Relaxed point defects in Ga3BN4 (Cm)

Each is one defect in a periodic cell, named by the atoms that it adds and removes. Nearby atoms may have rearranged, and its site needn't be the most stable one. Unless it was free, the lattice is the bulk crystal's, which may come from another functional.

One interstitial N atom (B10Ga30N41, charge -1), loosely relaxed in r2SCAN:
81
Lattice="3.1672 -7.6124 4.6929 3.1672 7.6124 4.6929 -4.7874 0 9.3769" pbc="T T T"
N -0.359 -0.022 1.778
Ga 1.321 -3.077 2.677
Ga 1.278 -0.01 2.668
Ga 1.255 3.13 2.784
N 1.402 -4.584 3.907
N 1.363 -1.546 3.856
N 1.365 1.499 3.874
B 0.119 -1.573 4.877
B 0.096 1.315 4.94
N 0.213 -3.091 5.818
N 0.209 -0.193 5.782
N 0.146 2.231 6.15
N 0.123 3.848 6.175
N 2.817 -4.589 6.506
N 2.822 -1.524 6.475
N -2.724 0.004 6.455
N 2.857 1.52 6.471
N 2.854 4.549 6.486
Ga 1.816 -6.11 6.909
Ga 1.832 -3.046 6.906
Ga 1.837 0.014 6.893
Ga 1.809 3.032 6.944
Ga 1.815 6.053 6.892
Ga -1.06 -0.038 7.299
Ga -1.055 -3.071 7.361
Ga 4.464 -1.497 7.372
Ga 4.484 1.537 7.369
Ga -1.167 3.043 7.506
N -1.005 -4.575 8.588
N -1.046 -1.548 8.555
N 4.5 0.029 8.58
N 4.477 -2.948 8.661
N -1.109 1.417 8.654
N -1.082 4.594 8.696
N 1.847 6.06 8.843
N 1.844 -6.141 8.853
N 1.836 -2.995 8.859
N 1.827 0.02 8.856
N 1.852 3.028 8.888
Ga 0.751 -1.508 9.332
Ga 6.283 -0.066 9.337
Ga 0.754 1.517 9.348
Ga 0.775 4.555 9.337
Ga 0.847 -4.567 9.368
B -2.313 1.032 9.428
B -2.284 -1.62 9.562
B 3.262 0.044 9.607
B 3.29 3.028 9.609
B 3.254 -2.811 9.674
N -2.177 -3.062 10.516
N 3.332 -1.336 10.523
N -2.21 -0.111 10.493
N 3.346 1.547 10.533
N -2.238 3.547 10.82
N 0.423 -4.571 11.194
N 0.422 -1.518 11.169
N 0.372 1.568 11.173
N 0.482 4.604 11.171
Ga -0.564 -6.1 11.576
Ga -0.557 -3.042 11.624
Ga -0.559 0.01 11.601
Ga -0.591 3.135 11.617
Ga -0.563 6.095 11.586
Ga 2.063 -1.552 12.083
Ga 2.044 1.537 12.062
N 2.109 0.009 13.256
N -0.552 0.001 13.547
N -0.545 6.05 13.544
N -0.509 -6.211 13.575
N -0.543 -3.039 13.592
N -0.519 3.049 13.57
Ga -1.627 -1.523 14.024
Ga 3.922 -0.03 14.001
Ga -1.607 1.529 14.02
Ga -1.635 4.548 14.032
Ga -1.53 -4.599 14.075
B 0.885 0.007 14.291
B 0.903 3.046 14.284
B 0.883 -2.954 14.437
N 0.959 -1.347 15.235
N 0.982 1.557 15.221

One interstitial N atom (B10Ga30N41, charge -3), loosely relaxed in r2SCAN:
81
Lattice="3.1672 -7.6124 4.6929 3.1672 7.6124 4.6929 -4.7874 0 9.3769" pbc="T T T"
N -0.347 -0.002 1.828
Ga 1.334 3.083 2.648
Ga 1.289 0.086 2.737
Ga 1.196 -2.987 2.92
N 1.332 1.634 3.899
N 1.389 4.538 3.925
N 1.375 -4.651 3.963
N 1.326 -1.392 4.041
Ga 3.096 1.439 4.691
Ga 3.165 4.462 4.757
B 0.101 1.673 4.91
B 0.108 -1.094 5.122
N 0.173 0.424 5.757
N 0.184 3.114 5.864
N 2.859 -4.546 6.482
N 0.143 -4.377 6.482
N 0.142 -1.741 6.511
N 2.863 -1.599 6.498
N -2.701 -0.027 6.539
N 2.801 1.442 6.532
N 2.789 4.52 6.589
Ga 1.779 -6.038 6.878
Ga 1.672 -3.071 6.914
Ga 1.732 -0.129 6.891
Ga 1.812 2.968 6.982
Ga 1.83 6.094 6.971
Ga 4.509 -1.603 7.348
Ga -1.045 -3.087 7.393
Ga -1.015 -0.185 7.399
Ga 4.45 1.459 7.413
Ga -1.088 3.011 7.416
N 4.604 -0.115 8.53
N -1.024 1.46 8.602
N -0.959 4.566 8.581
N 1.805 -6.035 8.84
N -1.153 -1.642 8.813
N 1.831 -0.113 8.837
N 1.845 -3.08 8.905
N 1.881 2.947 8.94
N 1.865 6.142 8.944
Ga 0.774 -7.576 9.376
Ga 0.722 -4.57 9.375
Ga 0.732 -1.588 9.365
Ga -4.735 -0.061 9.389
Ga 0.788 1.429 9.354
Ga 0.883 4.544 9.4
B 3.315 -0.191 9.566
B 3.278 -3.075 9.652
B -2.328 -1.904 9.66
B -2.235 1.516 9.685
B 3.28 2.61 9.785
N 3.405 1.07 10.389
N 3.388 -1.618 10.516
N -2.137 3.23 10.545
N -2.168 0.506 10.805
N -2.282 -2.665 10.908
N 0.402 -4.549 11.23
N 0.465 -1.482 11.215
N 0.534 1.549 11.202
N 0.461 4.552 11.221
Ga -0.524 0.063 11.641
Ga -0.531 3.024 11.618
Ga -0.527 -6.116 11.66
Ga -0.567 -2.983 11.661
Ga -0.53 6.062 11.655
Ga 2.234 1.615 11.991
Ga 2.125 -1.515 12.073
N 2.154 0.014 13.263
N 2.019 2.98 13.478
N -0.516 -6.129 13.608
N -0.488 -3.049 13.592
N -0.513 -0.032 13.594
N -0.532 2.904 13.63
N -0.537 5.961 13.647
Ga -1.57 -4.583 14.049
Ga -1.599 -1.544 14.059
B 0.851 2.546 14.188
B 0.961 -3.028 14.329
B 0.92 -0.075 14.292
N 1.035 -1.533 15.214
N 0.97 1.387 15.254

One interstitial N atom (B10Ga30N41, charge +2, atomic moments summing to 0.7 μB), loosely relaxed in r2SCAN:
81
Lattice="3.1672 -7.6124 4.6929 3.1672 7.6124 4.6929 -4.7874 0 9.3769" pbc="T T T"
N -0.376 -0.058 1.807
Ga 1.236 -3.081 2.714
Ga 1.23 0.044 2.756
Ga 0.899 3.008 3.271
N 1.414 -4.583 3.931
N 1.324 -1.543 3.882
N 1.298 1.415 4.12
Ga 3.115 -1.5 4.637
Ga 3.158 1.461 4.736
Ga 3.097 4.51 4.725
Ga 3.163 7.525 4.685
B 0.093 -1.555 4.92
B 0.085 1.324 5.161
N 0.213 -3.129 5.843
N 0.163 -0.217 5.903
N 0.139 2.483 6.173
N 2.824 -1.561 6.475
N -2.763 -0.034 6.496
N 2.732 4.482 6.534
N 2.856 -4.609 6.557
N 2.869 1.442 6.553
Ga 1.816 -6.142 6.939
Ga 1.827 -3.067 6.896
Ga 1.819 -0.047 6.946
Ga 1.788 2.903 6.975
Ga 1.805 6.045 6.951
Ga -1.043 -3.124 7.324
Ga 4.477 -1.483 7.311
Ga -1.129 -0.094 7.388
Ga 4.505 1.517 7.411
Ga -1.159 2.93 7.468
N -1.015 -4.607 8.596
N -1.121 -1.648 8.6
N 4.541 -0.018 8.581
N 4.416 -2.914 8.728
N -1.114 1.383 8.686
N 1.844 -6.134 8.925
N 1.864 -2.946 8.915
N 1.819 0.002 8.885
N 1.86 3.01 8.916
N 1.832 6.061 8.895
Ga 0.778 4.534 9.319
Ga 0.848 -4.579 9.399
B -2.334 -2.023 9.412
Ga 0.683 -1.491 9.354
Ga 0.749 1.511 9.36
B 3.198 -2.511 9.478
B -2.33 1.09 9.538
B 3.269 0.066 9.595
B 3.292 3.01 9.62
N -2.275 3.539 10.276
N -2.228 -3.146 10.513
N 3.324 -1.389 10.515
N 3.382 1.507 10.52
N -2.254 0.377 10.782
N 0.4 -4.568 11.207
N 0.343 -1.485 11.17
N 0.469 1.521 11.195
N 0.43 4.552 11.158
N -2.24 3.441 11.459
Ga -0.562 -6.115 11.616
Ga -0.588 -3.043 11.577
Ga -0.604 0.062 11.64
Ga -0.58 6.059 11.584
Ga -0.255 3.025 11.897
Ga 2.023 -1.475 12.001
Ga 2.136 1.492 12.071
N 2.142 -2.989 13.182
N 2.126 -0.012 13.256
N -0.561 -2.981 13.53
N -0.532 -6.204 13.591
N -0.545 0 13.572
N -0.541 5.941 13.57
N -0.551 2.991 13.714
Ga 3.918 -0.031 14.047
Ga -1.536 -4.602 14.088
B 0.901 -2.731 14.123
B 0.885 0.015 14.266
B 0.904 2.934 14.369
N 0.981 -1.425 15.142
N 0.993 1.514 15.237

One interstitial N atom (B10Ga30N41, charge -2, atomic moments summing to 0.8 μB), loosely relaxed in r2SCAN:
81
Lattice="3.1672 -7.6124 4.6929 3.1672 7.6124 4.6929 -4.7874 0 9.3769" pbc="T T T"
N -0.333 -0.023 1.828
Ga 1.298 0.077 2.742
Ga 1.336 3.065 2.677
Ga 1.211 -2.988 2.886
N 1.377 -4.641 3.949
N 1.323 1.605 3.939
N 1.388 4.537 3.935
N 1.329 -1.406 4.021
Ga 3.109 1.442 4.689
Ga 3.178 4.468 4.747
B 0.1 1.641 4.951
B 0.103 -1.172 5.074
N 0.172 0.333 5.827
N 0.178 3.092 5.882
N 0.162 -4.241 6.386
N 0.147 -1.884 6.41
N 2.869 -4.568 6.496
N 2.868 -1.58 6.508
N -2.72 -0.022 6.534
N 2.818 1.462 6.528
N 2.797 4.519 6.573
Ga 1.831 -6.074 6.902
Ga 1.73 -3.074 6.92
Ga 1.788 -0.089 6.91
Ga 1.814 2.98 6.974
Ga 1.831 6.082 6.964
Ga -1.088 -3.103 7.417
Ga 4.509 -1.587 7.375
Ga -1.067 -0.126 7.431
Ga 4.464 1.466 7.413
Ga -1.102 3.022 7.424
N 4.589 -0.091 8.567
N -1.036 1.479 8.614
N -0.971 4.565 8.595
N -1.13 -1.622 8.772
N 1.816 -6.059 8.868
N 1.851 -3.081 8.906
N 1.841 -0.091 8.855
N 1.88 2.955 8.924
N 1.863 6.135 8.928
Ga 0.767 -7.595 9.377
Ga 0.739 -4.577 9.38
Ga 0.751 -1.58 9.369
Ga -4.728 -0.056 9.39
Ga 0.781 1.447 9.352
Ga 0.876 4.543 9.399
B 3.281 -3.077 9.647
B -2.32 -1.881 9.637
B 3.315 -0.161 9.602
B -2.25 1.529 9.694
B 3.29 2.682 9.733
N 3.383 -1.604 10.533
N 3.409 1.146 10.453
N -2.155 3.228 10.557
N -2.177 0.502 10.799
N -2.268 -2.666 10.868
N 0.395 -4.544 11.225
N 0.461 -1.481 11.21
N 0.517 1.547 11.194
N 0.443 4.552 11.215
Ga -0.535 0.056 11.635
Ga -0.545 3.023 11.611
Ga -0.544 6.064 11.645
Ga -0.538 -6.105 11.657
Ga -0.569 -2.978 11.662
Ga 2.19 1.551 12.012
Ga 2.112 -1.529 12.081
N 2.145 -0.004 13.274
N 2.04 2.956 13.433
N -0.52 -6.123 13.605
N -0.499 -3.049 13.595
N -0.518 -0.035 13.591
N -0.52 2.908 13.621
N -0.53 5.971 13.633
Ga -1.574 -4.583 14.056
Ga -1.604 -1.544 14.061
B 0.856 2.546 14.175
B 0.944 -3.03 14.341
B 0.907 -0.084 14.297
N 1.018 -1.525 15.226
N 0.972 1.399 15.245

One interstitial Ga atom (B10Ga31N40, charge +3), loosely relaxed in r2SCAN:
81
Lattice="3.1672 -7.6124 4.6929 3.1672 7.6124 4.6929 -4.7874 0 9.3769" pbc="T T T"
N -0.35 0.016 1.799
Ga 1.322 -0.034 2.616
Ga 1.294 -3.051 2.658
N 1.665 4.435 3.556
N 1.341 -4.557 3.899
N 1.317 -1.544 3.882
N 1.225 1.412 4.08
Ga 0.377 3.16 4.325
Ga 3.088 -1.47 4.674
Ga 3.138 1.531 4.696
B 0.047 0.858 4.794
B 0.08 -1.641 4.914
N 0.146 -0.217 5.844
N 0.169 -3.085 5.859
N 0.12 3.665 6.195
N 2.83 4.616 6.421
N 2.824 -4.517 6.543
N 2.789 -1.504 6.517
N -2.779 -0.029 6.495
N 2.704 1.589 6.514
Ga 1.841 -6.087 6.896
Ga 1.784 -2.996 6.922
Ga 1.801 0.018 6.942
Ga 1.846 6.106 6.943
Ga 1.839 3.173 7.03
Ga -1.143 -3.088 7.389
Ga 4.439 -1.488 7.388
Ga -1.149 -0.051 7.375
Ga 4.395 1.532 7.39
Ga -1.23 3.092 7.592
N -1.009 -4.589 8.616
N -1.057 -1.569 8.565
N 4.489 -0.003 8.604
N -1.005 1.452 8.559
N 1.897 -6.173 8.946
N 1.836 -0.009 8.879
N 1.838 3.068 8.935
N 1.811 6.051 8.882
N 1.892 -3.043 9.031
Ga 0.786 1.52 9.346
Ga 0.722 -4.611 9.448
Ga 0.684 -1.458 9.355
Ga 0.73 4.565 9.401
B -2.287 -1.555 9.594
B 3.248 0.054 9.605
B 3.273 3.05 9.637
B -2.234 1.309 9.654
B 2.87 -2.678 10.194
N -2.201 -3.113 10.539
N -2.182 -0.196 10.489
N 3.387 1.566 10.533
N 3.306 -1.326 10.62
N -2.025 2.346 10.724
N 0.411 -1.557 11.193
N 0.524 1.418 11.171
N 0.352 4.505 11.212
N 0.389 -4.603 11.26
Ga -3.292 3.282 11.469
Ga -0.603 -3.058 11.616
Ga -0.582 -0.012 11.618
Ga -0.597 6.058 11.617
Ga -0.607 -6.137 11.665
Ga -0.485 2.892 11.668
Ga 1.995 -1.392 12.15
Ga 2.125 1.54 12.066
N 2.098 0.077 13.322
N 2.038 -2.923 13.379
N -0.545 -6.117 13.616
N -0.536 -2.955 13.642
N -0.593 0.031 13.576
N -0.493 2.979 13.599
N -0.535 6.09 13.555
Ga -1.646 -4.582 14.001
Ga -1.502 4.531 13.988
B 0.824 -2.518 14.14
Ga 3.867 -0.06 14.067
B 0.843 0.113 14.328
B 0.886 2.998 14.336
N 0.928 -1.375 15.196
N 0.933 1.515 15.263
Ga 1.531 -0.026 18.725

One interstitial Ga atom (B10Ga31N40, charge +1), loosely relaxed in r2SCAN:
81
Lattice="3.1672 -7.6124 4.6929 3.1672 7.6124 4.6929 -4.7874 0 9.3769" pbc="T T T"
N -0.401 0.09 1.842
Ga 1.411 2.826 2.408
Ga 1.296 -3.101 2.623
Ga 1.299 -0.094 2.615
N 1.587 4.307 3.622
N 1.351 -1.613 3.842
N 1.452 1.347 3.983
Ga 0.296 3.143 4.546
Ga 3.104 -1.509 4.665
B 0.149 -1.684 4.913
B 0.334 0.841 4.948
N -0.812 1.644 4.965
N 0.21 -3.126 5.826
N 0.316 -0.373 5.845
N 0.129 3.849 6.324
N -2.711 -0.022 6.391
N 2.829 4.65 6.414
N 2.834 -1.576 6.514
N 2.699 1.592 6.513
N 2.781 -4.63 6.56
Ga 1.826 -3.064 6.947
Ga 1.821 6.143 6.943
Ga 1.592 -6.078 6.99
Ga 1.887 -0.045 6.969
Ga 1.846 3.196 7.029
Ga -1.116 -3.01 7.283
Ga -1.085 -0.006 7.278
Ga 4.465 -1.622 7.404
Ga 4.4 1.432 7.426
Ga -1.268 3.086 7.499
N -1.085 -1.51 8.513
N -1.015 1.475 8.516
N -1.098 -4.457 8.572
N 4.439 -0.092 8.631
N 4.522 3.012 8.551
N 1.785 -0.002 8.868
N 1.806 3.105 8.911
N 1.846 6.106 8.881
N 1.859 -2.991 9.065
Ga 0.824 -7.47 9.247
Ga 0.723 -4.679 9.323
Ga 0.637 -1.451 9.34
Ga 0.763 1.545 9.342
Ga 0.699 4.629 9.34
Ga 6.263 0.015 9.37
B -2.312 -1.466 9.539
B 3.198 0.088 9.616
B -2.254 1.371 9.611
B 3.252 2.988 9.59
B 2.833 -2.585 10.223
N 3.292 1.557 10.391
N -2.215 -3 10.454
N -2.2 -0.139 10.469
N 3.258 -1.238 10.645
N -2.085 2.521 10.589
N 0.325 -4.614 11.163
N 0.38 -1.535 11.184
N 0.487 1.456 11.181
N 0.365 4.538 11.163
Ga -0.618 -6.188 11.622
Ga -0.609 -3.063 11.576
Ga -0.597 0.006 11.629
Ga -0.537 2.955 11.59
Ga -0.576 6.104 11.552
Ga 2.111 1.554 12.113
Ga 1.954 -1.38 12.188
N 2.004 -2.958 13.337
N 2.061 0.062 13.369
N -0.58 6.137 13.515
N -0.553 -6.128 13.578
N -0.571 -3.005 13.58
N -0.569 -0.018 13.595
N -0.478 3.085 13.565
Ga -1.625 -4.603 14.047
Ga -1.581 4.58 13.968
Ga -1.488 1.538 14.11
B 0.871 3.444 14.103
B 0.804 -2.657 14.156
B 0.844 0.001 14.41
N 0.918 -1.558 15.215
N 0.893 1.146 15.44

One interstitial Ga atom (B10Ga31N40, charge +2, atomic moments summing to 0.7 μB), loosely relaxed in r2SCAN:
81
Lattice="3.1672 -7.6124 4.6929 3.1672 7.6124 4.6929 -4.7874 0 9.3769" pbc="T T T"
N -0.331 0.036 1.809
Ga 1.369 0.119 2.605
Ga 1.297 -3.009 2.667
N 1.725 4.491 3.492
N 1.345 -4.536 3.917
N 1.294 -1.497 3.875
Ga 0.437 3.184 4.039
N 1.2 1.425 4.151
Ga 3.134 -4.593 4.661
Ga 3.064 -1.455 4.653
Ga 3.116 1.532 4.711
B 0.024 0.893 4.832
B 0.067 -1.618 4.908
N 0.164 -3.086 5.859
N 0.123 -0.202 5.87
N 0.122 3.617 6.129
N 2.833 4.624 6.426
N 2.786 -1.486 6.507
N -2.783 -0.034 6.505
N 2.714 1.594 6.537
N 2.927 -4.485 6.635
Ga 1.865 -6.061 6.9
Ga 1.791 -2.99 6.908
Ga 1.791 0.028 6.944
Ga 1.815 3.181 6.999
Ga 1.86 6.122 6.952
Ga -1.163 -3.112 7.377
Ga 4.442 -1.428 7.379
Ga -1.161 -0.051 7.404
Ga 4.4 1.56 7.402
Ga -1.22 3.085 7.581
N -1.054 -1.597 8.547
N -1.006 -4.596 8.62
N 4.49 0.023 8.619
N -1.024 1.458 8.611
N 1.866 -6.194 8.943
N 1.837 -0.01 8.884
N 1.839 3.069 8.922
N 1.795 6.042 8.893
N 1.888 -3.039 9.008
Ga 0.692 -1.477 9.347
Ga 0.792 1.522 9.348
Ga 0.749 -4.619 9.445
Ga 0.707 4.546 9.4
B -2.282 -1.601 9.588
B 3.251 0.047 9.611
B 3.27 3.064 9.638
B -2.247 1.221 9.721
B 2.895 -2.724 10.163
N -2.206 -3.123 10.523
N -2.169 -0.284 10.46
N 3.399 1.579 10.545
N 3.316 -1.352 10.614
N -2.158 2.048 11.009
N 0.418 -1.572 11.184
N 0.531 1.405 11.17
Ga -3.054 3.61 11.155
N 0.307 4.465 11.215
N 0.391 -4.609 11.258
Ga -0.611 -3.063 11.607
Ga -0.581 -0.033 11.611
Ga -0.616 6.053 11.609
Ga -0.605 -6.137 11.678
Ga -0.517 2.83 11.706
Ga 2.13 1.533 12.072
Ga 1.99 -1.433 12.163
N 2.093 0.066 13.312
N 2.023 -2.943 13.388
N -0.53 6.079 13.544
N -0.543 -6.127 13.639
N -0.609 -2.955 13.591
N -0.603 0.041 13.569
N -0.5 2.972 13.623
Ga -1.505 4.534 13.989
Ga -1.63 7.571 14.042
Ga 3.853 -0.065 14.069
B 0.79 -2.593 14.25
B 0.839 0.11 14.328
B 0.884 2.997 14.351
N 0.915 -1.295 15.186
N 0.937 1.535 15.272

One interstitial B atom (B11Ga30N40, charge +3), loosely relaxed in r2SCAN:
81
Lattice="3.1672 -7.6124 4.6929 3.1672 7.6124 4.6929 -4.7874 0 9.3769" pbc="T T T"
N -0.353 0.012 1.8
Ga 1.25 -2.994 2.702
Ga 1.28 0.038 2.723
Ga 1.21 3.092 2.719
N 1.306 -1.492 3.898
N 1.269 -4.474 3.961
N 1.27 1.557 4.021
Ga 3.113 -4.584 4.682
Ga 3.093 -1.543 4.652
B 2.482 1.921 4.72
Ga 3.084 4.592 4.663
B 0.059 -1.523 4.936
B 0.022 1.4 5.059
N 0.12 -0.139 5.847
N 0.134 -3.047 5.879
N 2.844 1.523 6.112
N 0.142 2.53 6.111
N 2.755 -4.557 6.512
N 2.792 -1.48 6.467
N -2.815 0.006 6.496
N 2.766 4.516 6.485
Ga 1.785 0.049 6.83
Ga 1.797 -6.101 6.947
Ga 1.788 -3.009 6.887
Ga 1.842 6.095 6.923
Ga 1.752 3 6.952
Ga 4.463 -1.418 7.271
Ga -1.132 -3.048 7.407
Ga -1.142 0.009 7.394
Ga 4.35 1.708 7.436
Ga -1.111 2.935 7.462
N 4.468 -2.907 8.546
N 4.495 0.113 8.5
N -1.091 -1.503 8.582
N -1.054 4.517 8.555
N -0.992 -4.494 8.707
N -1.103 1.464 8.695
N 1.84 0.098 8.803
N 1.812 -6.121 8.908
N 1.894 -2.903 8.858
N 1.834 3.041 8.895
N 1.813 6.06 8.876
B 3.264 -2.53 9.347
Ga 0.727 -1.432 9.276
Ga 6.304 0.005 9.346
Ga 0.977 -4.508 9.423
Ga 0.741 1.547 9.41
Ga 0.737 4.551 9.376
Ga 0.775 7.579 9.374
B -2.286 -1.487 9.624
B 3.245 0.122 9.56
B -2.346 1.51 9.631
B 3.222 3.145 9.645
B -1.784 -4.215 9.977
N 3.394 -1.414 10.429
N -2.303 3.03 10.498
N -2.162 -2.881 10.561
N -2.238 0.007 10.589
N 3.329 1.521 10.578
N 0.465 -1.496 11.114
N 0.446 -4.514 11.2
N 0.377 4.484 11.231
N 0.408 1.541 11.287
Ga -0.724 3.009 11.547
Ga -0.577 -0.022 11.56
Ga -0.543 6.05 11.643
Ga -0.519 -6.043 11.67
Ga -0.481 -2.978 11.694
Ga 2.131 -1.613 11.941
Ga 2.092 1.515 12.131
N 2.164 -0.14 13.27
N -1.284 2.776 13.417
N -0.332 -0.255 13.545
N -0.586 -6.096 13.587
N -0.595 -3.071 13.589
N -0.574 6.057 13.594
B 1.002 -0.693 14.038
Ga -0.078 1.496 14.13
B 0.84 -3.188 14.277
N 1.022 -1.691 15.184
N 1.001 2.165 15.496

One interstitial B atom (B11Ga30N40, charge +2, atomic moments summing to 0.7 μB), loosely relaxed in r2SCAN:
81
Lattice="3.1672 -7.6124 4.6929 3.1672 7.6124 4.6929 -4.7874 0 9.3769" pbc="T T T"
N -0.392 -0.03 1.814
Ga 1.221 -2.977 2.707
Ga 1.251 0.021 2.73
Ga 1.208 3.062 2.71
N 1.303 -1.493 3.917
N 1.253 -4.47 3.953
N 1.28 1.548 4.032
Ga 3.09 -1.543 4.647
Ga 3.095 -4.593 4.669
B 2.504 1.913 4.727
Ga 3.063 4.596 4.668
B 0.06 -1.524 4.973
B 0.026 1.393 5.073
N 0.14 -3.055 5.895
N 0.127 -0.131 5.869
N 2.831 1.541 6.122
N 0.129 2.529 6.119
N 2.752 -4.578 6.502
N 2.791 -1.481 6.463
N -2.814 0.008 6.516
N 2.733 4.545 6.49
Ga 1.79 0.058 6.822
Ga 1.787 -6.117 6.943
Ga 1.792 -3.022 6.87
Ga 1.737 3.016 6.955
Ga 1.706 6.081 6.963
Ga 4.477 -1.412 7.243
Ga -1.126 -3.042 7.419
Ga -1.136 0.007 7.41
Ga 4.345 1.732 7.394
Ga -1.112 2.939 7.479
N 4.514 0.142 8.432
N 4.48 -2.93 8.484
N -1.085 -1.502 8.604
N -1.09 4.485 8.614
N -0.998 -4.485 8.72
N -1.111 1.459 8.706
N 1.883 -2.918 8.82
N 1.818 0.119 8.766
N 1.816 -6.131 8.912
N 1.823 3.051 8.902
N 1.848 6.059 8.963
B 3.265 -2.484 9.239
Ga 0.753 -1.432 9.286
Ga 0.998 -4.512 9.429
Ga 6.276 -0.006 9.358
Ga 0.736 1.554 9.408
Ga 0.724 4.564 9.378
Ga 0.778 7.57 9.389
B 3.246 0.075 9.48
B -2.287 -1.484 9.641
B -2.352 1.502 9.645
B 3.215 3.135 9.653
B -1.777 -4.195 9.995
N 3.396 -1.341 10.187
N -2.315 2.996 10.517
N -2.151 -2.862 10.584
N -2.24 -0.004 10.604
N 3.323 1.543 10.571
N 0.551 -1.495 11.139
N 0.447 -4.518 11.204
N 0.378 4.481 11.246
N 0.404 1.536 11.292
Ga -0.559 -0.048 11.561
Ga -0.727 3.008 11.552
Ga -0.528 -6.042 11.683
Ga -0.441 -2.959 11.709
Ga -0.545 6.048 11.653
Ga 2.267 -1.619 11.964
Ga 2.102 1.516 12.12
N 2.147 -0.092 13.319
N -1.267 2.773 13.427
N -0.344 -0.253 13.546
N -0.596 -6.109 13.603
N -0.599 -3.081 13.599
N -0.578 6.055 13.605
B 0.999 -0.692 14.04
Ga 0.008 1.511 14.055
B 0.834 -3.206 14.295
N 1.026 -1.701 15.181
N 1.003 2.184 15.494

N in place of one Ga atom (B10Ga29N41, charge +2), loosely relaxed in r2SCAN:
80
Lattice="3.1672 -7.6124 4.6929 3.1672 7.6124 4.6929 -4.7874 0 9.3769" pbc="T T T"
N -0.177 0.034 1.811
Ga 1.275 -3.081 2.624
Ga 1.281 2.963 2.668
Ga 1.292 -0.029 2.947
N 1.256 4.467 3.944
N 1.369 -1.636 3.962
N 1.339 1.531 4.006
Ga 3.107 -4.519 4.655
Ga -2.325 -0.03 4.734
Ga 3.168 1.518 4.712
Ga 3.09 4.521 4.655
B 0.108 -1.948 4.759
B 0.083 1.506 5.051
N 0.2 -3.107 5.795
N 0.158 3.114 5.863
N 0.135 0.39 6.103
N 2.803 -4.557 6.489
N 2.755 -1.47 6.535
N -2.823 -0.057 6.541
N 2.835 1.584 6.54
N 2.766 4.619 6.486
Ga 1.856 -6.106 6.93
Ga 1.828 -3.028 6.9
Ga 1.809 3.072 6.933
Ga 1.828 6.191 6.917
Ga 1.799 0.087 6.953
Ga -1.086 -3.098 7.287
Ga -1.124 3.159 7.339
Ga 4.47 1.488 7.404
Ga 4.39 -1.577 7.47
Ga -1.178 0.047 7.451
N -1.032 -1.587 8.602
N 4.601 -0.018 8.64
N -1.112 1.622 8.62
N 4.497 3.038 8.559
N 1.843 -6.112 8.907
N 1.832 -3.116 8.903
N 1.858 0.018 8.924
N 1.798 3.012 8.901
N 1.903 6.013 8.904
Ga 0.698 -4.622 9.321
Ga 0.727 1.495 9.318
Ga 0.715 4.549 9.32
B -2.282 -1.991 9.391
Ga 0.855 -1.526 9.359
Ga -4.667 -0.007 9.351
B -2.327 1.953 9.43
B 3.227 -3.452 9.464
B 3.265 2.989 9.593
B 3.279 0.09 9.752
N -2.192 -3.116 10.456
N 3.355 1.636 10.525
N -2.225 2.924 10.544
N 3.32 -1.004 10.841
N 0.39 -4.461 11.159
N 0.283 -1.223 11.225
N 0.273 1.166 11.215
N 0.422 4.414 11.153
N -1.728 -0.073 11.286
N -0.504 -0.039 11.299
Ga -0.552 -6.046 11.586
Ga -0.608 -2.937 11.627
Ga -0.614 2.903 11.611
Ga -0.602 5.956 11.601
Ga 2.081 1.464 12.036
Ga 2.003 -1.326 12.199
N 2.083 3.021 13.201
N 2.067 -2.951 13.271
N 2.115 0.124 13.432
N -0.571 3.037 13.543
N -0.519 -6.004 13.554
N -0.561 -3.014 13.57
N -0.477 5.991 13.592
N -0.442 0.074 13.843
Ga -1.501 -1.454 14.114
B 0.858 0.478 14.232
B 0.872 3.042 14.269
B 0.845 -2.961 14.371
N 0.989 1.695 15.222
N 0.911 -2 15.512

N in place of one Ga atom (B10Ga29N41, charge +4), loosely relaxed in r2SCAN:
80
Lattice="3.1672 -7.6124 4.6929 3.1672 7.6124 4.6929 -4.7874 0 9.3769" pbc="T T T"
N 0.071 0.16 1.956
N 1.324 0.435 2.505
Ga 1.355 3.04 2.515
Ga 1.245 -2.912 2.691
N 1.354 1.354 3.63
N 1.316 4.432 3.88
N 1.267 -1.561 4.071
Ga 3.109 -4.508 4.614
Ga 3.082 -1.512 4.701
B 0.117 -1.073 4.747
Ga 3.13 4.503 4.667
B -0.059 1.444 4.993
N 0.217 2.897 5.725
N 0.158 0.101 5.836
N 0.187 -3.69 6.108
N 2.844 -4.602 6.448
N 2.786 1.522 6.457
N 2.734 4.656 6.478
N 2.751 -1.553 6.553
N -2.793 0.006 6.562
Ga 1.804 -3.119 6.907
Ga 1.805 0.007 6.927
Ga 1.838 3.059 6.895
Ga 1.899 -6.075 7.016
Ga 2.005 6.248 7.055
Ga -1.079 3.105 7.303
Ga -1.132 -3.201 7.363
Ga 4.414 -1.546 7.427
Ga 4.423 1.531 7.409
Ga -1.175 -0.024 7.463
N -1.029 -1.632 8.607
N -1.023 1.587 8.591
N 4.466 3.106 8.561
N 4.635 -0.011 8.66
N 1.779 -6.117 8.924
N 1.893 -3.164 8.909
N 1.907 -0.002 8.896
N 1.869 3.103 8.852
N 1.874 6.212 8.949
B 3.251 -3.591 9.341
Ga 0.798 4.629 9.337
Ga 0.672 -4.598 9.36
B -2.282 -2.019 9.423
Ga 0.846 -1.552 9.362
Ga -4.563 -0.002 9.388
Ga 0.836 1.543 9.369
B -2.258 2.016 9.366
B 3.262 3.363 9.478
B 3.354 0 9.591
N -2.147 3.158 10.423
N -2.231 -3.093 10.529
N 3.494 -0.768 10.962
N 3.449 0.798 10.952
N 0.415 -4.546 11.192
N 0.397 -1.476 11.162
N -2.461 0.072 11.24
N 0.409 1.507 11.175
N 0.424 4.587 11.152
Ga -0.6 -6.06 11.607
Ga -0.581 -3.018 11.607
Ga -0.543 3.058 11.584
Ga -0.6 6.071 11.605
Ga -0.574 0.021 11.755
Ga 2.002 -1.424 12.152
Ga 1.995 1.444 12.18
N 2.163 -2.992 13.222
N 2.038 2.969 13.34
N 2.029 -0.01 13.422
N -0.47 -5.986 13.588
N -0.573 -2.992 13.556
N -0.597 2.989 13.552
N -0.49 5.979 13.584
N -0.552 -0.042 13.665
Ga -1.646 1.454 14.002
Ga 3.833 0.009 14.114
B 0.86 -2.949 14.271
B 0.823 2.894 14.32
B 0.824 -0.042 14.379
N 0.923 -1.56 15.278
N 0.913 1.536 15.3
